Relaxed point defects in MgCoSi2 (Cmcm)

Each is one defect in a periodic cell, named by the atoms that it adds and removes. Nearby atoms may have rearranged, and its site needn't be the most stable one. Unless it was free, the lattice is the bulk crystal's, which may come from another functional.

One Mg vacancy (Co18Mg17Si36), relaxed in r2SCAN:
71
Lattice="-5.5145 -8.7665 0 0 -17.533 0 0 0 10.8341" pbc="T T T"
Si -3.685 -21.926 0.903
Si -1.889 -18.243 0.903
Mg -3.544 -15.682 0.903
Si -1.829 -13.159 0.903
Co -3.697 -11.754 0.903
Co 0 -11.752 0.903
Si -3.626 -9.476 0.903
Si 0 -9.513 0.903
Mg -1.97 -6.916 0.903
Si 0 -4.42 0.903
Co -1.818 -2.988 0.903
Co -3.732 -23.283 2.727
Mg -3.692 -19.498 2.714
Si -1.453 -16.787 2.656
Co -1.783 -14.516 2.727
Si -3.671 -13.182 2.698
Si 0 -13.077 2.736
Mg -1.823 -10.732 2.714
Si 0 -8.074 2.696
Si -4.061 -8.021 2.656
Co 0 -5.829 2.686
Si -1.843 -4.415 2.698
Mg 0 -1.934 2.668
Si -3.651 -21.886 4.526
Si -1.861 -18.213 4.474
Mg -3.626 -15.652 4.458
Si -1.864 -13.119 4.526
Co -3.724 -11.731 4.482
Si 0 -9.479 4.527
Si -3.653 -9.447 4.474
Mg -1.889 -6.886 4.458
Si 0 -4.421 4.492
Co -1.791 -2.964 4.482
Mg 0 -15.459 4.625
Co 0 -11.73 4.58
Mg -3.631 -19.46 6.32
Si -1.812 -16.82 6.32
Co -1.894 -14.541 6.32
Si 0 -13.164 6.32
Si -3.711 -13.114 6.32
Mg -1.884 -10.694 6.32
Si -3.702 -8.054 6.32
Si 0 -8.039 6.32
Co -3.621 -5.774 6.32
Co 0 -5.788 6.32
Si -1.803 -4.348 6.32
Mg 0 -1.853 6.32
Mg 0 -15.459 8.015
Si -3.651 -21.886 8.113
Si -1.864 -13.119 8.113
Co 0 -11.73 8.059
Si 0 -9.479 8.113
Si 0 -4.421 8.148
Si -1.861 -18.213 8.166
Mg -3.626 -15.652 8.182
Co -3.724 -11.731 8.158
Si -3.653 -9.447 8.166
Mg -1.889 -6.886 8.182
Co -1.791 -2.964 8.158
Co -3.732 -23.283 9.913
Mg -3.692 -19.498 9.926
Co -1.783 -14.516 9.913
Si -3.671 -13.182 9.942
Si 0 -13.077 9.904
Mg -1.823 -10.732 9.926
Si 0 -8.074 9.944
Si -1.843 -4.415 9.942
Si -1.453 -16.787 9.984
Si -4.061 -8.021 9.984
Co 0 -5.829 9.953
Mg 0 -1.934 9.972

One Co vacancy (Co17Mg18Si36), relaxed in r2SCAN:
71
Lattice="-5.5145 -8.7665 0 0 -17.533 0 0 0 10.8341" pbc="T T T"
Si -3.633 -22.012 0.903
Co -1.907 -20.519 0.903
Si -1.915 -18.271 0.903
Mg -3.7 -15.575 0.903
Mg 0 -15.564 0.903
Si -1.881 -13.245 0.903
Co -3.608 -11.752 0.903
Si -3.599 -9.505 0.903
Si 0 -9.393 0.903
Mg -1.815 -6.809 0.903
Si 0 -4.36 0.903
Co -3.655 -23.331 2.736
Mg -3.742 -19.542 2.654
Si -1.825 -16.818 2.698
Co -1.86 -14.564 2.736
Si 0 -13.209 2.713
Si -3.684 -13.119 2.733
Mg -1.772 -10.776 2.654
Si -3.69 -8.051 2.698
Si 0 -8.001 2.723
Co 0 -5.743 2.747
Si -1.831 -4.353 2.733
Mg 0 -1.918 2.69
Co 0 -11.746 4.437
Si -3.676 -21.908 4.524
Si -1.893 -18.241 4.505
Mg -3.668 -15.59 4.528
Mg 0 -15.583 4.513
Si -1.838 -13.142 4.524
Co -3.663 -11.726 4.548
Si -3.621 -9.474 4.505
Si 0 -9.488 4.486
Mg -1.846 -6.823 4.528
Si 0 -4.348 4.541
Co -1.851 -2.959 4.548
Co -3.689 -23.317 6.32
Mg -3.732 -19.487 6.32
Si -1.821 -16.816 6.32
Co -1.825 -14.55 6.32
Si -3.673 -13.156 6.32
Si 0 -13.108 6.32
Mg -1.782 -10.721 6.32
Si 0 -8.071 6.32
Si -3.693 -8.049 6.32
Co 0 -5.799 6.32
Si -1.842 -4.39 6.32
Mg 0 -1.88 6.32
Si -3.676 -21.908 8.116
Si -1.893 -18.241 8.135
Mg -3.668 -15.59 8.111
Mg 0 -15.583 8.127
Si -1.838 -13.142 8.116
Co -3.663 -11.726 8.092
Si -3.621 -9.474 8.135
Mg -1.846 -6.823 8.111
Si 0 -4.348 8.098
Co -1.851 -2.959 8.092
Co 0 -11.746 8.203
Si 0 -9.488 8.154
Co -3.655 -23.331 9.904
Si -1.825 -16.818 9.942
Co -1.86 -14.564 9.904
Si 0 -13.209 9.927
Si -3.684 -13.119 9.907
Si -3.69 -8.051 9.942
Si 0 -8.001 9.917
Co 0 -5.743 9.893
Si -1.831 -4.353 9.907
Mg 0 -1.918 9.95
Mg -3.742 -19.542 9.986
Mg -1.772 -10.776 9.986

One Si vacancy (Co18Mg18Si35), relaxed in r2SCAN:
71
Lattice="-5.5145 -8.7665 0 0 -17.533 0 0 0 10.8341" pbc="T T T"
Si -3.672 -22.019 0.903
Co -1.93 -20.515 0.903
Si -1.824 -18.272 0.903
Mg -3.698 -15.561 0.903
Mg 0 -15.633 0.903
Si -1.842 -13.252 0.903
Co 0 -11.955 0.903
Co -3.584 -11.749 0.903
Si -3.69 -9.506 0.903
Mg -1.817 -6.795 0.903
Si 0 -4.35 0.903
Si 0 -8.04 2.623
Mg -3.715 -19.413 2.673
Si -1.904 -16.837 2.708
Si 0 -13.226 2.728
Si -3.66 -13.129 2.722
Mg -1.8 -10.647 2.673
Si -3.61 -8.071 2.708
Co 0 -5.742 2.744
Si -1.855 -4.363 2.722
Mg 0 -1.991 2.698
Co -1.862 -14.593 2.759
Co -3.653 -5.826 2.759
Co 0 -11.713 4.44
Si 0 -9.444 4.445
Si -3.697 -21.909 4.516
Co -1.877 -20.506 4.541
Si -1.818 -18.257 4.518
Mg -3.719 -15.592 4.519
Mg 0 -15.649 4.505
Si -1.817 -13.143 4.516
Co -3.637 -11.739 4.541
Si -3.697 -9.49 4.518
Mg -1.795 -6.825 4.519
Si 0 -4.341 4.535
Co -3.72 -23.319 6.32
Mg -3.734 -19.442 6.32
Si -1.88 -16.82 6.32
Co -1.795 -14.552 6.32
Si -3.655 -13.163 6.32
Si 0 -13.077 6.32
Mg -1.781 -10.675 6.32
Si -3.635 -8.053 6.32
Si 0 -8.056 6.32
Co 0 -5.774 6.32
Si -1.859 -4.396 6.32
Mg 0 -1.959 6.32
Si -3.697 -21.909 8.124
Co -1.877 -20.506 8.099
Si -1.818 -18.257 8.122
Mg -3.719 -15.592 8.121
Mg 0 -15.649 8.134
Si -1.817 -13.143 8.124
Co -3.637 -11.739 8.099
Si -3.697 -9.49 8.122
Mg -1.795 -6.825 8.121
Si 0 -4.341 8.105
Co 0 -11.713 8.2
Si 0 -9.444 8.195
Si -1.904 -16.837 9.931
Co -1.862 -14.593 9.881
Si 0 -13.226 9.912
Si -3.66 -13.129 9.917
Si -3.61 -8.071 9.931
Co -3.653 -5.826 9.881
Co 0 -5.742 9.896
Si -1.855 -4.363 9.917
Mg 0 -1.991 9.942
Mg -3.715 -19.413 9.967
Mg -1.8 -10.647 9.967
Si 0 -8.04 10.017
